Relaxed point defects in LiAgV2O4F4 (P2/c)

Each is one defect in a periodic cell, named by the atoms that it adds and removes. Nearby atoms may have rearranged, and its site needn't be the most stable one. Unless it was free, the lattice is the bulk crystal's, which may come from another functional.

One O vacancy (Ag8F32Li8O31V16, net moment 2 μB), relaxed in HSE06+D3(BJ):
95
Lattice="0.1016 5.6855 -9.6438 -0.1016 5.6855 9.6438 9.92 -5.6855 0.0522" pbc="T T T"
F 1.229 4.889 -9.19
V 2.514 3.833 -8.424
F 1.258 3.539 -7.01
O 6.812 3.356 -6.901
F 1.084 6.356 -6.823
O 6.554 0.782 -6.544
Li 9.977 -0.903 -6.007
V 7.554 1.857 -5.967
Ag 5.038 4.575 -6.004
F 8.832 0.79 -5.219
O 3.25 3.398 -5.151
F 1.267 2.141 -4.597
O 6.779 2.318 -4.487
F 1.201 4.913 -4.404
F 1.19 7.737 -4.415
O 6.539 -0.807 -4.146
O 6.497 4.888 -4.136
V 2.503 3.856 -3.664
V 7.544 -1.869 -3.553
Ag 4.999 1.103 -3.596
V 7.511 3.815 -3.557
Li 9.916 0.866 -3.494
O 3.504 4.979 -3.154
F 8.836 -0.796 -2.827
O 3.246 2.374 -2.741
F 8.735 2.111 -2.58
F 1.261 3.617 -2.224
O 6.77 -2.316 -2.074
O 6.751 3.358 -2.077
F 1.257 9.256 -2.125
F 1.19 0.825 -1.997
F 1.155 6.457 -1.89
O 6.504 0.779 -1.732
O 6.516 6.481 -1.731
V 2.469 1.905 -1.253
Ag 4.977 -1.13 -1.16
Ag 4.985 4.602 -1.222
Li 9.928 4.732 -1.16
Li 0.065 4.752 -1.162
V 2.443 7.542 -1.176
V 7.497 1.854 -1.139
O 3.467 0.833 -0.662
O 3.447 6.473 -0.593
F 8.789 0.787 -0.404
O 3.224 3.409 -0.361
F 8.717 -2.108 -0.178
F 8.699 3.551 -0.185
O 3.2 9.062 -0.24
F 1.214 2.138 0.161
O 6.743 -3.373 0.334
O 6.715 2.295 0.34
F 1.202 7.808 0.265
F 1.145 4.851 0.501
O 6.465 -0.793 0.698
O 6.466 4.872 0.684
Li 9.906 -4.822 1.212
V 2.516 3.792 1.169
Li 0.004 6.57 1.203
Ag 4.958 6.813 1.241
V 7.476 -1.864 1.266
Ag 4.886 1.182 1.294
V 7.459 3.793 1.264
O 3.492 4.898 1.76
O 3.389 -0.775 1.861
F 8.76 -0.79 2.005
F 8.749 4.86 1.987
O 3.093 2.343 2.067
O 3.162 8.003 2.129
F 8.699 -3.581 2.237
F 8.672 2.084 2.235
F 1.144 3.619 2.698
O 6.693 3.345 2.756
F 1.096 6.468 2.888
O 6.419 0.776 3.121
V 1.977 2.076 3.528
V 2.388 7.549 3.6
Li 9.83 -0.821 3.708
V 7.436 1.856 3.679
Ag 4.882 4.502 3.665
O 3.393 6.485 4.194
F 8.74 0.787 4.417
F 8.656 -2.105 4.639
O 3.124 3.287 4.6
F 8.663 3.552 4.636
O 6.678 2.302 5.169
F 1.096 4.872 5.304
Ag 4.87 1.172 6.009
Li -0.04 6.629 6.035
V 2.388 3.803 6.051
O 3.416 4.867 6.62
F 8.708 -0.807 6.817
F 8.654 2.124 7.048
O 3.13 2.288 6.999
V 7.413 1.868 8.498
F 8.708 0.789 9.216
